Relaxed structures from a DFT study of interstitial H near the interface of amorphous ZrO2 on amorphous Al2O3

They can include metastable forms and reference structures, such as a clean host or a free molecule. Learned potentials proposed many of the starting structures, and made any amorphous part.

A periodic cell (Al52HO158Zr40, charge -1), relaxed in r2SCAN:
251
Lattice="11 0 0 0 11 0 0 0 23.5601" pbc="T T T"
O 0.715 4.514 0.127
Al 3.293 7.142 0.076
Zr 0.037 6.565 0.171
Zr 4.647 2.256 0.414
Zr 1.11 9.467 0.361
O 9.607 3.11 0.489
O 3.752 5.414 0.531
O 7.073 7.233 0.541
O 2.305 0.149 0.555
Zr 8.133 1.784 0.776
O 10.08 8.296 1.036
Zr 8.016 8.929 1.036
Zr 4.475 9.992 1.04
O 1.681 7.564 1.246
O 4.382 7.783 1.415
O 8.618 10.933 1.352
O 0.842 1.957 1.641
O 7.435 4.983 1.613
O 6.307 9.836 1.752
Zr 5.362 5.814 1.877
O 4.33 1.067 1.974
O 5.001 3.671 2.001
O 10.223 5.88 2.111
Zr 10.986 3.824 2.153
O 0.738 9.827 2.369
O 6.936 1.611 2.492
Zr 2.061 0.605 2.748
O 3.315 9.872 2.711
O 1.612 4.344 3.043
Zr 10.605 8.097 3.054
O 8.473 8.961 3.11
Zr 2.972 7.944 3.285
Zr 8.263 5.359 3.439
O 3.925 6.145 3.359
O 6.628 6.727 3.378
Zr 7.409 10.819 3.465
Zr 5.188 2.371 3.574
O 9.482 3.624 3.576
O 1.23 7.131 3.888
O 9.099 0.781 4.139
O 3.283 1.588 4.089
O 6.925 3.932 4.238
O 0.959 0.77 4.444
O 9.361 6.985 4.398
O 6.002 9.579 4.441
Zr 2.679 4.977 4.595
O 4.387 3.856 4.727
Zr 7.412 7.982 4.887
O 6.556 1.38 5.001
Zr 8.345 2.517 5.02
O 10.841 8.993 4.974
O 3.4 8.421 5.224
Zr 10.384 10.881 5.517
O 1.764 3.41 5.619
O 8.4 9.775 5.63
O 7.492 6.006 5.705
Zr 2.328 1.448 5.957
Zr 5.782 4.762 6.034
O 1.55 5.936 6.098
Zr 10.85 7.166 6.064
Zr 4.763 9.572 6.161
O 4.15 0.551 6.318
O 9.991 1.978 6.304
O 10.136 5.178 6.26
O 4.122 5.965 6.283
O 7.669 3.453 6.739
O 6.476 8.394 6.676
O 1.274 10.913 6.757
Zr 0.689 4.155 7.184
O 4.862 3.398 7.312
O 1.058 8.15 7.417
Zr 2.872 6.995 7.497
Zr 8.459 5.241 7.568
Zr 7.765 9.822 7.585
O 9.886 10.528 7.57
Zr 5.692 1.608 7.666
O 9.365 7.295 7.671
O 7.727 0.923 7.814
O 1.577 2.383 7.936
O 5.779 10.458 7.906
O 6.425 5.39 7.964
O 3.72 8.829 7.971
Zr 9.521 1.711 8.313
O 10.009 3.777 8.423
O 1.407 5.556 8.495
Zr 0.712 9.95 8.451
O 4.031 1.163 8.92
O 3.825 6.186 9.225
O 6.193 2.676 9.413
Zr 5.194 4.529 9.352
O 8.39 9.34 9.461
O 10.928 0.791 9.553
O 8.581 5.556 9.628
Zr 4.309 10.176 9.561
Zr 2.276 1.907 9.813
O 2.175 10.555 9.766
O 3.227 3.768 9.878
Zr 9.451 7.483 9.861
O 0.06 8.767 10.025
O 5.755 8.638 10.107
O 8.953 2.332 10.245
H 5.853 6.093 10.254
Zr 2.006 5.434 10.396
O 5.905 0.098 10.614
O 0.783 3.741 10.647
O 2.273 7.442 10.566
Zr 9.657 4.174 10.746
Zr 4.463 7.361 10.941
O 10.713 6.164 11
Zr 7.27 9.687 11.162
Zr 5.635 2.017 11.259
O 3.676 9.292 11.406
Zr 10.192 0.935 11.513
O 3.725 1.573 11.48
O 5.413 4.09 11.489
O 8.29 7.78 11.472
Zr 1.55 9.059 11.589
O 1.328 1.5 11.764
O 8.255 0.357 11.956
O 3.414 5.845 12.243
O 10.925 10.172 12.286
O 10.273 2.743 12.439
Al 0.955 3.264 12.398
O 5.864 6.814 12.473
O 9.078 4.944 12.627
Al 2.736 1.225 12.935
Al 5.205 5.218 12.866
Al 10.463 6.298 12.853
O 0.916 7.543 12.996
O 6.487 1.954 13.07
Al 7.461 7.439 13.073
O 6.973 9.196 13.136
O 0.874 4.99 13.15
O 2.093 10.421 13.389
O 2.3 2.962 13.542
Al 8.078 1.148 13.632
Al 2.329 6.585 13.614
O 4.189 0.615 13.874
O 9.791 0.644 13.945
O 9.02 7.041 13.926
O 6.577 4.518 13.984
Al 8.316 4.354 14.143
O 3.403 8.047 14.096
Al 0.313 10.627 14.066
Al 3.529 9.932 14.421
Al 5.616 1.374 14.497
O 8.589 2.673 14.523
O 4.524 5.574 14.564
O 6.992 0.305 14.849
Al 1.624 4.087 14.859
O 6.654 7.436 14.932
Al 6.809 9.498 14.894
O 0.92 1.19 14.986
Al 10.258 2.086 15.043
Al 4.8 7.38 15.045
O 2.066 5.813 15.242
O 10.891 3.813 15.389
Al 5.533 4.411 15.418
O 5.06 9.424 15.375
O 10.884 9.609 15.43
O 5.288 2.643 15.708
Al 8.399 7.251 15.748
O 8.496 5.153 15.822
O 8.272 9.13 15.841
O 3.045 10.749 15.965
Al 2.194 1.3 16.212
O 2.429 3.15 16.173
O 10.1 7.001 16.38
O 9.777 1.211 16.528
Al 9.35 10.392 16.54
Al 10.343 5.16 16.552
O 4.27 7.139 16.733
Al 0.104 8.41 16.706
Al 2.414 6.237 16.982
O 5.903 4.872 17.087
Al 4.335 10.201 17.143
O 1.678 7.875 17.36
Al 5.614 2.259 17.475
Al 7.716 4.847 17.5
O 0.831 5.421 17.494
O 7.483 6.936 17.526
O 7.315 2.861 17.587
O 5.395 0.556 17.663
Al 8.614 1.684 17.733
O 8.063 0.016 17.77
Al 5.696 7.434 17.791
O 10.365 9.647 17.823
O 2.522 1.501 17.921
Al 2.551 3.346 17.967
O 5.581 9.16 17.97
O 9.597 4.431 18.058
O 3.245 5.093 18.115
O 3.015 10.023 18.398
O 4.471 3.078 18.62
Al 4.956 4.903 18.666
Al 6.773 10.283 18.709
Al 2.154 8.621 18.89
O 1.148 3.491 19.115
Al 0.185 5.025 19.175
O 9.218 2.054 19.324
O 7.638 5.12 19.288
O 5.373 6.554 19.27
Al 2.694 0.47 19.44
Al 8.025 6.989 19.392
Al 10.694 10.336 19.417
O 7.602 8.868 19.547
O 9.748 6.907 19.633
O 0.862 0.594 19.719
Al 8.808 3.829 19.753
O 0.716 8.971 19.858
O 1.139 6.22 20.146
O 6.683 0.395 20.22
O 3.08 7.883 20.156
Al 0.969 2.263 20.372
O 2.73 1.975 20.463
O 5.317 4.44 20.462
Al 3.957 3.189 20.593
Al 0.023 7.534 20.601
O 9.444 10.75 20.559
Al 8.251 1.244 20.657
O 10.243 4.259 20.716
O 3.746 10.616 20.747
O 7.791 2.999 20.975
Al 2.711 6.286 20.996
Al 5.763 6.106 21.135
O 7.281 7.02 21.118
O 2.961 4.502 21.343
Al 7.257 8.761 21.28
Al 5.278 0.272 21.427
Al 3.98 8.855 21.375
O 5.061 2.213 21.586
O 5.668 9.373 21.672
Al 6.377 3.467 21.815
O 4.35 6.94 21.917
O 0.428 2.41 22.078
O 0.068 8.064 22.303
Al 9.498 10.624 22.319
O 8.434 1.013 22.441
Al 10.337 3.868 22.528
O 6.439 5.087 22.539
O 1.959 6.351 22.643
O 8.369 9.288 22.558
O 9.409 5.516 22.942
O 3.119 8.925 23.024
Al 2.483 4.547 23.113
O 0.043 10.96 23.052
O 5.101 0.351 23.213
O 2.756 2.773 23.431
Al 1.255 1.538 23.475
O 6.579 2.732 23.476
Al 7.748 5.705 23.541

A periodic cell (Al52HO158Zr40, charge -1), relaxed in r2SCAN:
251
Lattice="11 0 0 0 11 0 0 0 23.5601" pbc="T T T"
O 0.719 4.498 0.133
Al 3.295 7.125 0.058
Zr 0.036 6.551 0.16
Zr 4.642 2.26 0.425
Zr 1.134 9.464 0.391
O 9.62 3.078 0.513
O 3.744 5.396 0.515
O 7.122 7.23 0.517
O 2.325 0.152 0.556
Zr 8.14 1.771 0.811
Zr 4.53 9.966 1.003
O 10.141 8.289 1.057
Zr 8.071 8.904 1.069
O 1.702 7.534 1.242
O 4.421 7.772 1.354
O 8.649 10.921 1.386
O 7.456 4.96 1.611
O 0.875 1.93 1.668
O 6.353 9.816 1.744
Zr 5.358 5.794 1.865
O 4.358 1.084 1.985
O 5.034 3.667 1.979
O 10.248 5.859 2.108
Zr 0.026 3.8 2.171
O 0.833 9.766 2.414
O 6.977 1.595 2.552
O 3.378 9.878 2.636
Zr 2.143 0.6 2.766
O 1.628 4.303 3.082
Zr 10.668 8.015 3.078
O 8.531 8.918 3.111
Zr 2.967 7.949 3.202
O 3.913 6.162 3.29
Zr 8.291 5.307 3.436
O 6.637 6.669 3.39
Zr 7.458 10.783 3.473
Zr 5.227 2.401 3.59
O 9.519 3.592 3.591
O 1.285 7.011 3.912
O 3.345 1.607 4.121
O 9.143 0.728 4.165
O 6.962 3.875 4.248
O 9.419 6.933 4.397
O 6.094 9.536 4.419
O 1.047 0.731 4.477
O 4.405 3.955 4.617
Zr 2.665 5.051 4.621
Zr 7.488 7.938 4.86
Zr 8.412 2.473 5.05
O 3.387 8.566 5.044
O 10.928 8.941 4.968
O 6.573 1.363 5.088
Zr 10.455 10.833 5.522
O 8.486 9.689 5.618
O 1.878 3.451 5.702
O 7.591 5.924 5.658
Zr 5.753 4.882 5.921
Zr 2.378 1.464 5.986
O 4.229 6.152 6.116
Zr 10.898 7.148 6.115
Zr 4.79 9.461 6.108
O 1.633 5.944 6.235
O 4.188 0.442 6.281
O 10.107 1.892 6.28
O 10.257 5.161 6.317
O 6.544 8.282 6.631
O 7.902 3.381 6.79
O 1.333 10.927 6.833
O 5.024 3.268 7.055
Zr 5.798 1.39 7.402
Zr 0.84 4.209 7.361
O 1.117 8.151 7.432
Zr 8.539 5.21 7.501
O 7.822 0.779 7.622
O 9.381 7.361 7.622
Zr 7.853 9.659 7.567
O 9.95 10.437 7.574
Zr 2.882 6.942 7.661
O 6.443 5.37 7.915
O 3.812 8.799 7.855
O 5.877 10.325 7.905
O 1.715 2.397 8.005
Zr 9.548 1.642 8.247
O 3.449 5.073 8.357
Zr 0.748 9.878 8.446
O 10.078 3.718 8.455
O 1.107 5.678 8.727
O 4.043 0.945 8.912
Zr 5.231 4.216 8.987
O 6.184 2.361 9.15
O 0.016 0.749 9.533
O 8.621 5.586 9.538
O 8.459 9.278 9.502
Zr 4.337 9.986 9.543
Zr 2.284 1.663 9.841
O 2.974 7.241 9.822
O 2.194 10.403 9.82
Zr 9.519 7.417 9.931
O 0.232 8.577 10.085
O 8.984 2.21 10.157
O 3.56 3.323 10.186
Zr 2.495 5.2 10.217
H 4.641 5.704 10.225
O 5.779 8.49 10.214
O 0.99 3.783 10.642
Zr 9.703 4.132 10.622
O 5.905 10.976 10.622
Zr 5.42 1.916 11.013
O 5.916 3.954 11.004
O 10.52 6.078 11.2
Zr 7.333 9.66 11.179
Zr 4.548 7.331 11.315
Zr 10.181 0.968 11.467
O 3.655 1.154 11.51
O 3.592 9.126 11.517
O 8.482 7.88 11.608
Zr 1.51 9.047 11.656
O 1.274 1.462 11.811
O 8.255 0.341 11.953
O 3.133 5.984 12.146
O 8.37 4.514 12.219
O 10.265 2.837 12.268
Al 6.643 4.803 12.273
O 6.251 6.528 12.261
O 10.931 10.146 12.293
Al 0.983 3.272 12.355
O 6.368 2.025 12.884
Al 10.768 6.297 12.923
Al 2.688 1.185 12.983
O 1.108 7.508 13.034
Al 7.601 7.372 13.13
O 6.938 9.102 13.159
O 0.712 4.83 13.294
O 2.061 10.423 13.448
Al 8.049 1.336 13.505
O 2.282 2.93 13.549
O 9.805 0.779 13.845
O 9.116 6.393 13.776
Al 2.687 6.57 13.788
O 4.145 0.652 13.98
O 6.648 4.595 14.043
O 3.568 8.149 14.102
Al 0.278 10.693 14.07
Al 8.437 4.562 14.151
Al 5.58 1.52 14.395
O 8.617 2.814 14.447
Al 3.542 9.977 14.468
O 4.38 5.834 14.621
O 6.996 0.456 14.726
Al 6.824 9.681 14.838
Al 1.528 4.08 14.864
O 6.759 7.32 14.917
O 0.86 1.203 15.058
Al 10.202 2.129 15.073
Al 4.902 7.494 15.171
Al 5.413 4.602 15.28
O 1.962 5.831 15.281
O 5.151 9.471 15.444
O 10.782 9.639 15.396
O 10.816 3.822 15.503
O 5.219 2.82 15.556
O 8.211 9.169 15.816
O 8.433 5.201 15.976
O 2.965 10.683 16.003
Al 8.206 7.292 16.065
Al 2.18 1.291 16.232
O 2.376 3.161 16.182
O 9.979 7.077 16.411
O 9.628 1.211 16.487
Al 9.302 10.409 16.534
Al 10.242 5.182 16.623
Al 0.049 8.457 16.692
O 4.298 7.332 16.84
O 5.845 4.887 17.047
Al 2.27 6.246 17.01
Al 4.319 10.27 17.177
Al 5.486 2.394 17.313
O 1.619 7.915 17.342
O 5.241 0.725 17.397
O 7.231 2.833 17.528
Al 7.627 4.641 17.496
O 0.718 5.489 17.546
Al 8.501 1.646 17.738
O 7.353 7.15 17.66
O 10.336 9.701 17.815
O 7.999 10.969 17.791
O 2.465 1.514 17.941
Al 2.519 3.359 17.969
Al 5.607 7.604 17.978
O 9.575 4.349 18.109
O 3.183 5.155 18.088
O 5.54 9.33 18.187
O 2.98 10.047 18.426
O 4.398 3.143 18.582
Al 4.898 4.963 18.63
Al 2.119 8.64 18.883
Al 6.896 10.206 18.892
O 1.143 3.52 19.135
Al 0.135 5.029 19.219
O 7.598 5.098 19.234
O 9.122 2.035 19.311
O 5.304 6.573 19.346
Al 8.001 6.938 19.437
Al 10.68 10.364 19.426
Al 2.673 0.486 19.459
O 9.732 6.818 19.643
O 7.674 8.827 19.691
O 0.846 0.612 19.756
Al 8.8 3.82 19.765
O 0.661 8.963 19.835
O 1.121 6.222 20.156
O 3.043 7.903 20.157
O 6.684 0.406 20.253
Al 0.977 2.289 20.395
O 5.33 4.426 20.445
O 2.732 1.987 20.471
Al 3.963 3.2 20.574
Al 10.994 7.524 20.596
O 9.434 10.77 20.572
Al 8.246 1.26 20.704
O 10.238 4.22 20.737
O 3.745 10.626 20.763
O 7.81 3.022 21.028
Al 2.689 6.294 20.991
Al 5.712 6.069 21.172
O 7.26 6.94 21.155
O 2.966 4.511 21.327
Al 5.27 0.282 21.439
Al 7.247 8.673 21.403
Al 3.958 8.866 21.374
O 5.059 2.213 21.577
O 5.66 9.349 21.696
Al 6.368 3.453 21.839
O 4.32 6.941 21.921
O 0.43 2.395 22.099
O 0.035 8.039 22.291
Al 9.509 10.615 22.33
O 8.44 0.997 22.473
Al 10.332 3.842 22.556
O 6.379 5.064 22.592
O 1.944 6.341 22.639
O 8.397 9.27 22.59
O 9.405 5.484 22.943
O 3.099 8.918 23.015
Al 2.479 4.538 23.102
O 0.053 10.938 23.07
O 5.126 0.361 23.214
O 2.755 2.769 23.424
Al 1.267 1.527 23.493
O 6.588 2.698 23.487
Al 7.746 5.675 23.542

A periodic cell (Al52HO158Zr40, charge -1), relaxed in r2SCAN:
251
Lattice="11 0 0 0 11 0 0 0 23.5601" pbc="T T T"
O 0.712 4.508 0.124
Zr 0.021 6.559 0.148
Al 3.271 7.135 0.084
Zr 4.645 2.24 0.407
O 7.102 7.273 0.437
Zr 1.112 9.464 0.375
O 9.615 3.092 0.498
O 3.72 5.407 0.538
O 2.311 0.142 0.56
Zr 8.139 1.768 0.785
O 10.107 8.287 1.036
Zr 4.484 9.976 1.046
Zr 8.042 8.924 1.071
O 1.681 7.551 1.23
O 8.638 10.918 1.342
O 4.383 7.76 1.412
O 0.859 1.946 1.649
O 7.424 4.996 1.572
O 6.315 9.824 1.76
Zr 5.336 5.766 1.871
O 4.32 1.056 1.97
O 4.996 3.648 1.973
O 10.219 5.864 2.093
Zr 0.001 3.813 2.153
O 0.753 9.814 2.376
O 6.928 1.584 2.461
O 3.324 9.854 2.706
Zr 2.079 0.589 2.762
O 1.612 4.324 3.065
Zr 10.634 8.057 3.054
O 8.495 8.944 3.113
O 6.642 6.721 3.324
Zr 2.99 7.913 3.265
Zr 8.262 5.338 3.4
O 3.944 6.113 3.376
Zr 7.405 10.805 3.48
Zr 5.195 2.342 3.563
O 9.485 3.606 3.56
O 1.254 7.085 3.86
O 9.119 0.748 4.117
O 3.32 1.536 4.12
O 6.917 3.889 4.177
O 9.366 6.946 4.376
O 6.012 9.533 4.439
O 0.981 0.745 4.459
Zr 2.664 4.975 4.628
O 4.389 3.854 4.675
O 6.579 1.326 4.932
Zr 7.423 7.953 4.852
Zr 8.352 2.488 4.993
O 10.855 8.957 4.96
O 3.426 8.357 5.181
Zr 10.394 10.844 5.509
O 1.79 3.372 5.623
O 7.468 5.964 5.645
O 8.406 9.746 5.613
Zr 2.354 1.4 5.985
Zr 5.801 4.694 5.971
O 1.512 5.918 6.108
Zr 10.813 7.14 6.074
Zr 4.766 9.46 6.168
O 4.174 0.433 6.332
O 9.989 1.939 6.281
O 10.118 5.157 6.275
O 4.071 5.817 6.424
O 6.493 8.309 6.649
O 7.679 3.461 6.67
O 1.276 10.873 6.766
O 4.868 3.19 7.183
Zr 0.678 4.092 7.179
O 1.013 8.107 7.429
Zr 8.433 5.233 7.537
Zr 2.786 6.912 7.628
O 9.303 7.326 7.615
Zr 7.783 9.723 7.576
O 9.889 10.48 7.573
Zr 5.622 1.391 7.748
O 7.693 0.842 7.79
O 1.601 2.326 7.921
O 6.373 5.309 7.924
O 3.697 8.743 7.95
O 5.788 10.284 7.975
Zr 9.528 1.611 8.281
O 9.965 3.722 8.406
O 1.486 5.395 8.476
Zr 0.737 9.899 8.47
O 3.941 0.905 8.945
Zr 4.952 4.324 9.02
O 3.907 6.174 9.317
O 5.975 2.542 9.44
O 10.994 0.766 9.533
O 8.329 9.287 9.483
O 8.582 5.586 9.572
Zr 4.278 9.879 9.624
Zr 2.285 1.822 9.821
O 3.153 3.683 9.845
Zr 9.448 7.477 9.892
O 2.17 10.382 9.889
O 10.905 8.864 10.027
O 1.904 7.446 10.111
O 8.942 2.196 10.151
O 5.843 8.431 10.203
Zr 1.962 5.503 10.473
O 0.744 3.775 10.634
Zr 9.623 4.077 10.635
O 5.794 10.897 10.711
O 5.525 4.945 10.854
O 10.675 6.138 11.075
Zr 4.781 6.975 11.104
Zr 7.303 9.619 11.224
Zr 5.75 1.783 11.359
O 3.655 8.861 11.371
Zr 10.152 0.89 11.498
O 3.78 1.676 11.541
H 6.934 3.279 11.536
Zr 1.534 8.93 11.507
O 8.531 7.895 11.619
O 1.318 1.494 11.744
O 8.113 0.444 11.943
O 3.188 6.043 12.136
Al 6.715 4.829 12.158
O 10.197 2.74 12.318
O 8.519 4.715 12.257
O 10.913 10.138 12.279
Al 0.895 3.227 12.354
O 6.351 6.633 12.365
Al 10.748 6.336 12.874
Al 2.748 1.27 12.951
O 1.108 7.5 13.04
O 0.688 4.846 13.19
Al 7.69 7.425 13.199
O 7.09 9.159 13.223
O 6.32 1.899 13.269
O 2.092 10.463 13.331
O 2.216 2.957 13.542
Al 8.017 1.292 13.649
O 9.177 6.497 13.835
Al 2.705 6.646 13.771
O 9.773 0.72 13.87
O 4.129 0.651 14.002
O 6.689 4.641 13.967
Al 0.309 10.663 14.023
Al 8.456 4.576 14.161
O 3.5 8.203 14.191
Al 3.47 9.994 14.431
O 8.634 2.825 14.478
O 4.413 5.916 14.624
Al 5.541 1.335 14.822
Al 1.534 4.095 14.833
O 7.112 0.362 14.927
Al 6.89 9.599 14.931
O 0.863 1.197 15.014
Al 10.224 2.125 15.047
O 6.78 7.413 14.981
Al 5.464 4.673 15.215
O 1.981 5.828 15.244
Al 4.89 7.562 15.192
O 10.819 3.856 15.448
O 5.159 9.491 15.436
O 10.832 9.638 15.382
O 5.191 2.959 15.539
O 8.296 9.135 15.902
O 8.44 5.23 15.973
O 2.887 10.63 15.985
Al 8.255 7.292 16.107
Al 2.171 1.275 16.209
O 2.34 3.148 16.169
O 9.685 1.24 16.502
O 10.023 7.067 16.454
Al 9.351 10.438 16.516
Al 10.267 5.187 16.609
Al 0.08 8.466 16.681
O 5.181 0.846 16.799
O 4.342 7.402 16.882
O 5.879 4.914 17.043
Al 2.275 6.237 16.984
Al 4.344 10.279 17.064
Al 5.477 2.505 17.248
O 1.648 7.91 17.336
O 7.236 2.834 17.524
Al 7.646 4.648 17.492
O 0.747 5.465 17.534
Al 8.533 1.671 17.728
O 7.385 7.172 17.697
O 10.38 9.724 17.802
O 8.037 10.997 17.809
O 2.504 1.5 17.922
Al 2.526 3.354 17.942
Al 5.654 7.687 18.003
O 9.586 4.349 18.088
O 3.211 5.152 18.053
O 5.624 9.455 18.139
O 3.074 10.059 18.41
O 4.418 3.13 18.567
Al 4.92 5.005 18.606
Al 2.179 8.656 18.855
Al 7.014 10.182 18.936
O 1.163 3.519 19.126
Al 0.16 5.035 19.212
O 7.619 5.097 19.234
O 9.142 2.056 19.308
O 5.33 6.617 19.349
Al 10.707 10.367 19.414
Al 2.688 0.485 19.452
Al 8.031 6.918 19.452
O 9.766 6.811 19.646
O 0.867 0.617 19.747
O 7.712 8.795 19.733
Al 8.821 3.83 19.759
O 0.708 8.974 19.812
O 1.152 6.223 20.144
O 6.693 0.422 20.229
O 3.064 7.913 20.157
Al 0.994 2.294 20.388
O 5.331 4.441 20.411
O 2.749 1.992 20.457
O 9.444 10.774 20.548
Al 3.974 3.21 20.557
Al 0.035 7.537 20.577
Al 8.258 1.279 20.688
O 10.258 4.231 20.727
O 3.743 10.629 20.774
O 7.823 3.04 21.023
Al 2.707 6.303 20.998
Al 5.706 6.074 21.164
O 7.282 6.904 21.172
O 2.983 4.516 21.333
Al 5.28 0.272 21.433
Al 7.256 8.633 21.442
Al 3.967 8.867 21.386
O 5.067 2.213 21.56
O 5.676 9.347 21.66
Al 6.372 3.454 21.827
O 4.323 6.946 21.932
O 0.437 2.406 22.087
O 0.052 8.057 22.276
Al 9.509 10.619 22.311
O 8.442 1.003 22.446
Al 10.331 3.851 22.544
O 6.345 5.057 22.583
O 1.942 6.345 22.636
O 8.406 9.278 22.589
O 9.393 5.493 22.926
O 3.116 8.923 23.033
O 0.055 10.953 23.042
Al 2.476 4.538 23.102
O 5.112 0.335 23.211
O 2.759 2.766 23.418
Al 1.263 1.528 23.482
O 6.582 2.697 23.468
Al 7.721 5.709 23.495
